Relaxed structures from a DFT study of these cases:
- Ge on Zn's site with added H near the interface of amorphous Al2O3 on amorphous InGaZn4O7
- Ge on Zn's site near the interface of amorphous Al2O3 on amorphous InGaZn4O7

They can include metastable forms and reference structures, such as a clean host or a free molecule. Learned potentials proposed many of the starting structures, and made any amorphous part.

A periodic cell (Al52Ga11GeHIn11O155Zn43, charge +3), relaxed in r2SCAN:
274
Lattice="11 0 0 0 11 0 0 0 25.5228" pbc="T T T"
O 2.199 0.306 0.037
Al 3.636 1.342 0.043
Zn 3.594 4.376 0.035
Zn 0.569 1.315 0.186
O 5.544 3.898 0.159
O 8.574 7.745 0.201
Al 10.693 4.578 0.339
Zn 2.336 6.9 0.274
Zn 10.545 7.895 0.389
Zn 5.111 8.646 0.376
Ga 6.666 0.498 0.504
In 7.553 5.819 0.62
O 7.02 9.726 0.604
O 3.224 8.807 0.776
Zn 8.637 2.321 1.39
O 3.011 5.588 1.443
O 6.041 7.198 1.446
O 3.979 1.874 1.705
O 10.435 1.564 1.842
O 7.772 4.006 2.042
O 6.897 1.366 2.121
O 10.851 4.478 2.143
O 0.865 7.611 2.091
In 7.755 8.457 2.146
In 5.726 3.191 2.238
Zn 4.476 6.524 2.36
Zn 1.359 5.72 2.539
Zn 2.354 8.881 2.575
O 8.746 6.641 2.66
Zn 10.662 10.909 2.794
Ga 3.069 0.957 3.029
O 1.672 10.689 3.025
O 9.527 9.367 3.063
Zn 0.357 2.788 3.157
O 4.901 4.874 3.302
Zn 10.468 7.65 3.463
In 8.967 4.799 3.607
O 3.807 7.91 3.612
O 6.967 9.569 3.723
Zn 6.341 0.617 3.837
O 2.176 2.417 3.833
O 4.407 10.976 3.845
O 5.487 2.498 4.379
O 1.94 5.465 4.44
Zn 5.227 9.007 4.402
In 3.453 3.866 4.612
O 10.222 3.393 4.716
Ga 8.659 9.996 4.703
O 10.298 0.165 4.846
Zn 5.804 5.733 4.777
O 0.991 8.431 4.818
Zn 2.631 7.279 5.04
Zn 1.124 10.401 5.014
O 9.962 6.392 5.119
O 7.608 4.975 5.28
O 7.669 0.447 5.398
O 6.417 7.346 5.572
Zn 4.287 0.524 5.704
In 0.38 4.849 5.758
Zn 9.437 1.583 5.93
Ga 8.187 6.822 5.907
In 6.451 3.218 6.136
O 4.661 4.691 6.068
O 8.892 8.704 6.079
O 2.422 0.234 6.199
O 5.032 9.701 6.249
In 10.86 8.02 6.52
O 1.796 3.6 6.703
O 3.267 7.651 6.841
Zn 6.605 10.764 6.888
Zn 1.494 1.674 6.984
O 5.391 1.441 7.059
Zn 5.273 7.971 7.107
O 8.218 2.513 7.165
Zn 2.852 9.581 7.357
O 0.526 6.204 7.472
O 10.704 1.467 7.641
O 0.866 9.344 7.697
O 8.643 6.719 7.803
Zn 4.639 5.098 7.953
O 6.164 3.937 8.197
Zn 2.279 6.821 8.251
Ga 1.944 3.857 8.549
Zn 4.178 1.242 8.552
Zn 9.69 2.857 8.571
Zn 7.285 5.439 8.64
O 5.719 6.733 8.556
O 6.843 9.831 8.555
Zn 0.095 10.823 8.618
Zn 6.947 2.224 8.713
In 8.348 8.505 8.85
O 2.523 2.145 8.931
Zn 10.219 5.727 8.935
O 3.785 10.344 8.905
O 3.109 5.147 9.131
O 0.35 4.071 9.434
O 8.754 4.466 9.453
O 9.537 10.04 9.698
O 2.341 7.702 9.913
O 5.67 1.354 9.959
Zn 5.538 10.288 9.982
O 8.509 1.976 10.076
O 1.127 0.015 10.3
Zn 5.469 7.256 10.358
O 10.353 7.07 10.467
Ga 8.556 0.28 10.705
O 7.658 7.423 10.657
In 2.809 9.624 10.661
In 2.134 1.73 11.016
Ga 8.336 3.639 11.123
Ga 1.098 7.252 11.136
H 7.28 9.257 11.147
Zn 3.453 5.122 11.212
O 4.775 8.86 11.174
O 6.536 3.919 11.345
Ga 5.363 2.474 11.383
Zn 0.335 4.424 11.398
Zn 10.828 10.064 11.417
O 7.18 10.196 11.414
O 3.673 3.204 11.508
O 3.493 0.31 11.782
Ge 8.972 6.944 11.762
O 9.488 5.114 11.889
O 4.921 6.192 11.92
O 0.557 2.642 12.064
O 1.676 5.734 12.059
O 1.162 8.839 12.051
O 9.545 0.254 12.291
O 9.427 8.472 12.633
O 8.442 2.667 12.834
Zn 6.371 5.296 12.788
Zn 4.759 7.926 12.97
O 5.64 1.615 13.108
Ga 10.129 1.935 13.122
Zn 8.077 9.788 13.216
Al 4.112 0.518 13.397
O 8.017 6.354 13.443
Zn 0.11 8.539 13.726
O 3.005 7.538 13.838
Zn 9.638 5.271 13.919
Al 2.028 6.054 14.041
Ga 7.099 2.425 14.115
Zn 4.302 3.241 14.081
O 6.371 8.402 14.063
O 3.159 1.658 14.222
Zn 1.538 2.679 14.167
O 2.715 4.401 14.202
O 0.209 6.635 14.201
O 0.233 1.163 14.297
O 6.208 4.092 14.317
O 4.242 9.979 14.318
O 10.474 3.666 14.39
O 7.235 10.724 14.616
O 1.267 9.616 14.838
Al 7.555 7.389 14.944
Al 2.888 8.904 14.952
Al 5.814 9.798 15.25
Al 0.38 10.993 15.537
O 7.831 1.94 15.744
O 9.082 7.854 15.736
O 1.812 5.992 15.949
O 9.714 10.422 15.908
Al 8.156 0.239 16.012
O 4.333 5.682 15.977
Al 0.194 6.707 16.05
O 4.596 3.228 16.117
Al 10.748 3.748 16.119
Al 2.96 4.426 16.14
Al 5.899 4.793 16.055
O 6.808 6.39 16.137
O 1.483 3.241 16.232
O 5.348 0.165 16.536
O 10.084 5.411 16.519
O 3.201 8.392 16.588
O 6.464 8.925 16.667
Al 9.729 8.965 16.948
O 0.884 0.561 17.031
O 7.393 4.178 16.976
O 0.334 8.186 17.048
Al 4.844 1.785 17.11
O 9.834 2.865 17.256
Al 3.537 6.483 17.409
Al 1.621 1.996 17.538
Al 7.95 2.551 17.557
Al 8.573 5.352 17.55
O 7.75 0.078 17.731
Al 6.437 7.472 17.772
Al 1.929 8.642 17.843
O 3.289 1.53 17.922
O 3.067 4.717 17.91
Al 6.105 10.266 17.982
O 6.163 2.357 18.194
O 5.062 6.523 18.396
O 7.814 6.622 18.509
O 2.436 7.18 18.616
O 9.474 9.447 18.64
O 2.227 10.051 18.813
O 1.093 2.947 18.914
O 5.953 8.816 19.034
O 8.775 1.932 19.13
Al 10.205 3.078 19.128
O 9.196 4.595 19.091
Al 3.347 0.347 19.249
O 5.112 0.15 19.316
Al 8.96 0.166 19.262
Al 2.521 4.189 19.483
Al 5.752 3.106 19.725
O 6.478 4.703 20.04
Al 10 8.521 20.047
O 3.95 3.107 20.091
O 1.143 5.291 20.066
Al 5.207 5.936 20.068
O 0.731 8.415 20.101
O 10.682 0.262 20.249
Al 8.192 5.634 20.152
Al 2.028 6.957 20.328
Al 1.193 10.146 20.41
O 9.316 7.018 20.452
O 3.582 5.583 20.62
Al 5.038 8.653 20.557
O 7.761 10.793 20.552
O 2.458 0.427 20.78
Al 6.119 0.354 20.877
O 10.547 3.032 20.955
O 3.305 8.345 20.96
O 5.915 2.079 21.148
O 5.867 7.17 21.168
Al 0.589 4.364 21.43
O 9.541 9.194 21.644
Al 10.756 1.427 21.677
O 5.3 9.986 21.655
Al 4.256 2.635 21.843
O 8.397 5.548 22.019
O 2.206 3.761 22.053
O 1.838 6.639 22.134
Al 9.038 7.302 22.186
Al 8.409 10.476 22.23
O 0.968 10.061 22.342
O 9.244 1.119 22.52
Al 3.302 5.343 22.505
Al 2.365 0.316 22.573
Al 2.974 8.084 22.735
O 3.973 1.149 22.771
O 4.724 4.09 22.804
O 1.08 1.607 22.947
O 6.842 0.326 22.986
O 10.81 4.81 22.976
O 7.644 7.938 23.008
O 4.217 6.848 23.148
Al 5.981 7.233 23.071
Al 8.976 4.575 23.332
O 10.439 7.495 23.285
O 7.569 3.381 23.391
Al 10.627 9.318 23.364
Al 5.08 10.569 23.386
Al 7.91 1.661 23.541
O 3.266 9.852 23.495
Al 0.82 6.356 23.649
Al 1.657 3.258 23.779
O 8.971 9.944 23.902
Al 6.055 4.217 23.977
O 2.307 5.102 24.099
O 5.775 8.876 24.101
O 6.533 5.886 24.196
O 1.938 7.874 24.215
Al 7.715 8.882 24.563
O 3.034 2.728 24.762
Al 2.135 9.566 25.016
O 5.066 0.409 25.093
O 0.41 3.152 25.119
O 9.085 4.738 25.122
O 0.309 9.554 25.084
O 8.031 1.476 25.272
O 0.371 6.14 25.433

A periodic cell (Al52Ga11GeHIn11O155Zn43, charge +3), relaxed in r2SCAN:
274
Lattice="11 0 0 0 11 0 0 0 25.5228" pbc="T T T"
O 2.205 0.308 0.029
Al 3.643 1.343 0.043
Zn 3.602 4.379 0.038
Zn 0.578 1.325 0.17
O 5.554 3.906 0.156
O 8.579 7.739 0.196
Al 10.7 4.584 0.341
Zn 2.348 6.896 0.26
Zn 10.553 7.899 0.401
Zn 5.12 8.649 0.371
Ga 6.676 0.501 0.499
In 7.551 5.817 0.612
O 7.028 9.729 0.592
O 3.234 8.808 0.77
Zn 8.64 2.334 1.382
O 3.016 5.594 1.442
O 6.045 7.199 1.444
O 3.987 1.873 1.706
O 10.444 1.582 1.824
O 7.78 4.022 2.042
O 6.9 1.378 2.111
O 10.856 4.486 2.147
O 0.873 7.618 2.104
In 7.763 8.459 2.132
In 5.733 3.203 2.233
Zn 4.475 6.538 2.363
Zn 1.364 5.729 2.541
Zn 2.37 8.884 2.566
O 8.759 6.66 2.681
Zn 10.679 10.917 2.748
Ga 3.078 0.965 3.035
O 9.544 9.384 3.012
O 1.685 10.691 3.01
Zn 0.359 2.792 3.155
O 4.895 4.883 3.293
Zn 10.47 7.665 3.475
In 8.973 4.812 3.614
O 3.811 7.923 3.623
O 6.974 9.591 3.69
Zn 6.324 0.639 3.828
O 2.177 2.419 3.837
O 4.403 10.987 3.87
O 5.501 2.526 4.364
O 1.949 5.472 4.443
Zn 5.265 8.991 4.404
In 3.46 3.868 4.61
Ga 8.675 10.023 4.643
O 10.221 3.389 4.718
O 10.309 0.188 4.807
Zn 5.806 5.726 4.766
O 0.973 8.437 4.85
Zn 2.619 7.294 5.042
Zn 1.111 10.404 4.979
O 9.97 6.376 5.131
O 7.698 0.485 5.341
O 7.61 4.993 5.285
O 6.394 7.349 5.55
Zn 4.265 0.454 5.745
In 0.387 4.853 5.757
Zn 9.443 1.611 5.895
Ga 8.174 6.854 5.897
O 8.891 8.703 5.974
In 6.453 3.228 6.132
O 4.659 4.699 6.072
O 2.385 0.2 6.219
O 5.116 9.706 6.253
In 10.817 8.011 6.539
O 1.79 3.591 6.696
Zn 6.681 10.788 6.835
O 3.243 7.694 6.851
O 5.391 1.442 7.04
Zn 1.476 1.669 6.99
Zn 5.251 7.967 7.086
O 8.21 2.503 7.155
Zn 2.726 9.569 7.393
O 0.545 6.202 7.485
O 10.687 1.455 7.641
O 8.659 6.782 7.802
O 0.784 9.293 7.794
Zn 4.657 5.119 7.957
O 6.184 3.968 8.195
Zn 2.281 6.845 8.278
Zn 4.157 1.314 8.512
Ga 1.939 3.878 8.536
O 6.962 9.904 8.53
Zn 9.676 2.843 8.569
O 5.723 6.771 8.556
Zn 6.947 2.245 8.714
Zn 7.309 5.475 8.655
Zn 0.04 10.83 8.652
O 2.504 2.161 8.921
Zn 10.231 5.723 8.937
O 3.72 10.379 8.873
In 8.35 8.488 9.003
O 3.114 5.16 9.12
O 0.361 4.072 9.443
O 8.768 4.457 9.441
Zn 5.5 10.296 9.682
O 9.508 10.054 9.78
O 5.639 1.36 9.924
O 2.441 7.711 9.964
O 8.484 1.969 10.082
O 1.139 0.023 10.297
Zn 5.545 7.278 10.382
O 10.383 7.061 10.469
O 7.68 7.223 10.629
In 2.84 9.655 10.691
Ga 8.461 0.278 10.759
In 2.128 1.744 11.01
Ga 8.338 3.633 11.118
Ga 1.127 7.271 11.134
Zn 3.465 5.13 11.199
O 4.944 8.968 11.156
O 6.532 3.908 11.341
Ga 5.36 2.455 11.379
Zn 0.355 4.426 11.402
Zn 10.827 10.095 11.427
O 3.676 3.208 11.491
H 6.288 9.78 11.504
O 7.126 10.325 11.605
O 3.484 0.326 11.805
Ge 8.995 6.901 11.775
O 9.511 5.091 11.896
O 4.93 6.217 11.911
O 1.173 8.861 12.044
O 0.563 2.644 12.074
O 1.693 5.744 12.055
O 9.537 0.257 12.296
O 9.438 8.434 12.627
O 8.447 2.677 12.837
Zn 6.376 5.288 12.78
Zn 4.773 7.898 12.998
O 5.622 1.639 13.125
Ga 10.127 1.919 13.119
Zn 8.07 9.718 13.213
Al 4.111 0.526 13.419
O 8.027 6.33 13.456
Zn 0.117 8.533 13.716
O 3.011 7.54 13.829
Zn 9.641 5.249 13.934
Al 2.033 6.05 14.037
Ga 7.105 2.431 14.114
Zn 4.309 3.236 14.09
O 6.369 8.373 14.075
Zn 1.537 2.678 14.167
O 2.726 4.401 14.2
O 0.217 6.628 14.196
O 0.241 1.153 14.291
O 3.157 1.654 14.256
O 6.215 4.099 14.319
O 4.255 9.971 14.313
O 10.488 3.653 14.398
O 7.253 10.685 14.629
O 1.273 9.608 14.833
Al 7.568 7.37 14.952
Al 2.894 8.903 14.952
Al 5.824 9.789 15.26
Al 0.391 10.989 15.534
O 7.835 1.93 15.737
O 9.094 7.848 15.739
O 1.821 5.993 15.944
O 9.73 10.418 15.916
Al 8.17 0.23 16.006
O 4.345 5.685 15.977
Al 0.199 6.704 16.046
O 4.609 3.23 16.123
Al 10.756 3.742 16.126
Al 2.966 4.429 16.139
Al 5.907 4.786 16.06
O 1.493 3.243 16.235
O 6.83 6.377 16.155
O 5.351 0.158 16.538
O 10.089 5.405 16.518
O 3.209 8.391 16.587
O 6.466 8.914 16.676
Al 9.741 8.961 16.95
O 0.904 0.557 17.025
O 7.401 4.164 16.978
O 0.343 8.181 17.049
Al 4.851 1.781 17.11
O 9.842 2.851 17.257
Al 3.549 6.483 17.411
Al 1.632 1.995 17.536
Al 8.572 5.349 17.547
Al 7.957 2.537 17.557
O 7.759 0.078 17.728
Al 6.447 7.47 17.784
Al 1.938 8.642 17.844
O 3.299 1.531 17.926
O 3.076 4.719 17.909
Al 6.114 10.263 17.984
O 6.17 2.349 18.195
O 5.071 6.521 18.401
O 7.822 6.618 18.519
O 2.447 7.181 18.616
O 9.481 9.442 18.641
O 2.236 10.05 18.814
O 1.101 2.945 18.913
O 5.966 8.816 19.042
O 8.78 1.928 19.134
Al 10.212 3.074 19.128
O 9.204 4.59 19.087
O 5.119 0.146 19.317
Al 8.968 0.163 19.262
Al 3.355 0.345 19.25
Al 2.528 4.188 19.481
Al 5.76 3.104 19.724
O 6.486 4.7 20.041
Al 10.01 8.517 20.046
O 3.957 3.108 20.091
O 1.151 5.29 20.063
Al 5.215 5.932 20.072
O 0.741 8.415 20.1
O 10.691 0.261 20.248
Al 8.205 5.63 20.152
Al 2.037 6.957 20.328
Al 1.201 10.146 20.41
O 9.335 7.011 20.453
O 3.589 5.583 20.621
Al 5.045 8.652 20.559
O 7.768 10.791 20.551
O 2.465 0.427 20.781
Al 6.126 0.353 20.877
O 10.556 3.032 20.955
O 3.312 8.346 20.96
O 5.921 2.078 21.149
O 5.872 7.169 21.17
Al 0.595 4.366 21.429
O 9.548 9.193 21.641
Al 10.764 1.426 21.677
O 5.305 9.987 21.655
Al 4.264 2.635 21.842
O 8.402 5.548 22.019
O 2.211 3.764 22.054
O 1.843 6.639 22.133
Al 9.045 7.302 22.184
Al 8.417 10.475 22.228
O 0.974 10.064 22.343
O 9.251 1.118 22.517
Al 3.308 5.345 22.504
Al 2.372 0.317 22.574
Al 2.98 8.085 22.734
O 3.979 1.151 22.773
O 4.73 4.091 22.802
O 1.087 1.609 22.95
O 6.85 0.325 22.984
O 10.816 4.815 22.973
O 7.651 7.941 23.003
O 4.222 6.849 23.149
Al 5.987 7.235 23.068
Al 8.983 4.577 23.331
O 10.444 7.497 23.285
O 7.576 3.382 23.388
Al 10.634 9.317 23.366
Al 5.086 10.57 23.385
Al 7.917 1.661 23.536
O 3.273 9.853 23.493
Al 0.823 6.359 23.647
Al 1.667 3.263 23.779
O 8.98 9.944 23.9
Al 6.062 4.219 23.971
O 2.315 5.107 24.101
O 5.781 8.875 24.096
O 6.54 5.887 24.19
O 1.941 7.877 24.21
Al 7.723 8.882 24.558
O 3.043 2.733 24.765
Al 2.14 9.568 25.014
O 5.073 0.41 25.091
O 0.419 3.164 25.115
O 9.091 4.739 25.121
O 0.315 9.554 25.087
O 8.041 1.48 25.266
O 0.378 6.147 25.434

A periodic cell (Al52Ga11GeHIn11O155Zn43, charge +3), relaxed in HSE06:
274
Lattice="11 0 0 0 11 0 0 0 25.5228" pbc="T T T"
O 2.208 0.305 0.013
Al 3.646 1.337 0.024
Zn 3.609 4.367 0.026
O 5.552 3.883 0.144
Zn 0.584 1.332 0.161
Zn 2.359 6.895 0.225
O 8.588 7.761 0.193
Al 10.715 4.594 0.306
Zn 10.565 7.905 0.371
Zn 5.125 8.653 0.354
Ga 6.678 0.503 0.48
In 7.585 5.842 0.61
O 7.03 9.732 0.583
O 3.229 8.804 0.745
Zn 8.652 2.322 1.368
O 3.033 5.605 1.417
O 6.059 7.208 1.425
O 3.998 1.863 1.686
O 10.458 1.572 1.825
O 7.794 4.018 2.024
O 6.909 1.37 2.094
O 10.88 4.495 2.1
O 0.862 7.618 2.089
In 7.762 8.467 2.124
In 5.759 3.197 2.216
Zn 4.491 6.538 2.346
Zn 1.378 5.734 2.51
Zn 2.359 8.886 2.542
O 8.735 6.644 2.645
Zn 10.671 10.924 2.79
Ga 3.087 0.97 3.02
O 9.527 9.378 3.04
O 1.692 10.7 3.023
Zn 0.37 2.822 3.132
O 4.921 4.88 3.275
Zn 10.466 7.665 3.458
In 8.967 4.815 3.597
O 3.812 7.923 3.599
O 6.974 9.57 3.695
Zn 6.352 0.642 3.828
O 2.208 2.443 3.808
O 4.419 0.012 3.862
O 5.557 2.53 4.347
O 1.955 5.471 4.426
Zn 5.24 9.018 4.391
In 3.476 3.894 4.556
O 10.243 3.447 4.673
Ga 8.655 9.985 4.678
O 10.294 0.16 4.834
Zn 5.829 5.704 4.778
O 0.987 8.436 4.828
Zn 2.632 7.298 5.028
Zn 1.123 10.403 5.002
O 9.964 6.398 5.108
O 7.627 4.976 5.282
O 7.672 0.42 5.398
O 6.417 7.332 5.568
Zn 4.258 0.483 5.73
In 0.392 4.868 5.735
Ga 8.189 6.828 5.902
Zn 9.412 1.52 5.969
O 4.654 4.668 6.047
O 8.899 8.692 6.04
In 6.452 3.203 6.132
O 2.393 0.229 6.222
O 5.041 9.686 6.244
In 10.848 8.017 6.509
O 1.742 3.61 6.729
O 3.249 7.652 6.847
Zn 6.593 10.755 6.889
Zn 1.474 1.688 6.994
O 5.375 1.437 7.05
Zn 5.253 7.943 7.085
O 8.202 2.497 7.167
Zn 2.812 9.572 7.385
O 0.503 6.208 7.462
O 10.687 1.446 7.657
O 0.835 9.319 7.708
O 8.634 6.748 7.809
Zn 4.631 5.09 7.939
O 6.163 3.941 8.171
Zn 2.251 6.825 8.258
Zn 4.167 1.246 8.559
Zn 9.673 2.844 8.583
Ga 1.919 3.864 8.563
Zn 7.283 5.44 8.628
O 5.712 6.727 8.561
O 6.86 9.846 8.571
Zn 0.086 10.803 8.634
Zn 6.931 2.239 8.727
O 2.511 2.155 8.943
Zn 10.21 5.733 8.948
In 8.329 8.502 8.884
O 3.773 10.345 8.914
O 3.099 5.148 9.119
O 0.337 4.084 9.455
O 8.74 4.465 9.462
O 9.525 10.029 9.714
O 2.325 7.713 9.921
O 5.654 1.363 9.968
Zn 5.534 10.292 9.98
O 8.493 1.974 10.092
O 1.135 0.008 10.307
Zn 5.462 7.252 10.365
O 10.356 7.058 10.498
Ga 8.557 0.278 10.716
O 7.666 7.431 10.679
In 2.809 9.625 10.67
In 2.135 1.722 11.02
Ga 8.33 3.64 11.136
Zn 3.45 5.115 11.226
Ga 1.101 7.253 11.156
O 4.769 8.862 11.172
H 7.28 9.263 11.154
Ga 5.355 2.467 11.402
O 6.535 3.905 11.369
Zn 0.329 4.424 11.422
Zn 10.829 10.055 11.416
O 7.185 10.197 11.422
O 3.667 3.195 11.501
O 3.483 0.307 11.797
Ge 8.973 6.945 11.781
O 9.474 5.12 11.906
O 4.923 6.191 11.929
O 0.562 2.632 12.064
O 1.677 5.737 12.073
O 1.163 8.839 12.063
O 9.556 0.255 12.285
O 9.43 8.462 12.653
Zn 6.374 5.294 12.804
O 8.455 2.668 12.851
Zn 4.755 7.933 12.974
O 5.636 1.619 13.124
Ga 10.138 1.92 13.115
Zn 8.055 9.765 13.225
Al 4.105 0.523 13.408
O 8.017 6.364 13.456
Zn 0.123 8.541 13.744
Zn 9.651 5.291 13.942
O 3.008 7.549 13.859
Ga 7.107 2.426 14.127
Zn 4.304 3.234 14.118
Al 2.044 6.061 14.069
O 6.375 8.414 14.067
O 3.153 1.664 14.222
Zn 1.533 2.688 14.187
O 2.725 4.41 14.222
O 0.229 6.643 14.23
O 0.221 1.174 14.319
O 6.21 4.085 14.332
O 4.244 9.989 14.335
O 10.503 3.688 14.4
O 7.243 10.725 14.629
O 1.273 9.633 14.855
Al 7.548 7.399 14.959
Al 2.889 8.916 14.971
Al 5.818 9.809 15.26
Al 0.383 0.006 15.554
O 9.067 7.871 15.748
O 7.836 1.937 15.757
O 9.72 10.43 15.924
Al 8.157 0.237 16.026
O 4.34 5.678 15.989
O 1.832 5.996 15.973
O 4.607 3.227 16.141
Al 10.765 3.764 16.126
Al 5.905 4.793 16.066
O 6.801 6.393 16.141
Al 0.219 6.707 16.073
O 1.495 3.252 16.247
Al 2.972 4.427 16.157
O 5.361 0.17 16.547
O 10.094 5.425 16.528
O 3.198 8.394 16.601
O 6.454 8.922 16.669
O 0.89 0.584 17.04
O 7.404 4.185 16.974
Al 9.732 8.969 16.951
Al 4.86 1.785 17.134
O 0.335 8.189 17.054
O 9.842 2.896 17.261
Al 3.538 6.484 17.413
Al 1.635 2.009 17.55
Al 7.966 2.564 17.556
Al 8.587 5.348 17.559
O 7.756 0.062 17.739
Al 6.44 7.471 17.773
O 3.3 1.531 17.932
O 3.081 4.72 17.923
Al 1.929 8.641 17.855
Al 6.115 10.262 17.985
O 6.183 2.367 18.203
O 5.062 6.535 18.402
O 7.816 6.617 18.507
O 2.435 7.176 18.616
O 9.489 9.45 18.642
O 2.231 10.053 18.812
O 1.103 2.957 18.921
O 5.968 8.817 19.036
O 8.797 1.926 19.11
Al 10.216 3.082 19.128
O 9.198 4.595 19.101
Al 3.356 0.34 19.247
O 5.12 0.15 19.312
Al 8.971 0.164 19.258
Al 2.536 4.196 19.494
Al 5.761 3.116 19.729
O 6.482 4.712 20.04
Al 10.013 8.528 20.046
O 3.964 3.116 20.096
O 1.156 5.293 20.067
Al 8.195 5.644 20.149
Al 5.213 5.944 20.067
O 0.744 8.421 20.097
O 10.69 0.263 20.245
Al 2.043 6.955 20.326
O 9.316 7.032 20.443
Al 1.198 10.153 20.406
O 7.773 10.803 20.548
O 3.593 5.585 20.62
Al 5.056 8.654 20.554
O 2.466 0.426 20.772
Al 6.131 0.36 20.873
O 3.325 8.342 20.95
O 10.557 3.032 20.952
O 5.925 2.084 21.145
O 5.878 7.173 21.168
Al 0.6 4.362 21.424
O 9.549 9.2 21.637
O 5.312 9.992 21.644
Al 10.771 1.425 21.669
Al 4.272 2.64 21.841
O 2.217 3.768 22.044
O 8.407 5.558 22.009
O 1.855 6.64 22.123
Al 9.045 7.31 22.176
Al 8.424 10.488 22.221
O 0.972 10.078 22.331
O 9.258 1.124 22.513
Al 3.312 5.345 22.498
Al 2.375 0.322 22.561
Al 2.994 8.084 22.719
O 3.982 1.153 22.761
O 4.736 4.091 22.805
O 1.095 1.615 22.931
O 6.855 0.334 22.968
O 10.818 4.822 22.959
O 7.657 7.934 23.008
O 4.231 6.848 23.142
Al 5.995 7.233 23.067
Al 8.986 4.59 23.321
O 10.451 7.502 23.263
Al 10.637 9.321 23.347
O 7.587 3.391 23.384
Al 5.089 10.572 23.37
Al 7.921 1.669 23.523
O 3.277 9.856 23.472
Al 0.829 6.364 23.623
Al 1.671 3.264 23.763
O 8.981 9.948 23.887
Al 6.071 4.221 23.974
O 2.322 5.107 24.087
O 5.788 8.881 24.08
O 6.544 5.888 24.199
O 1.946 7.885 24.181
Al 7.728 8.888 24.55
O 3.031 2.725 24.76
Al 2.143 9.569 24.986
O 5.077 0.408 25.074
O 0.415 3.164 25.087
O 9.102 4.761 25.105
O 0.321 9.556 25.059
O 8.037 1.482 25.249
O 0.391 6.156 25.405
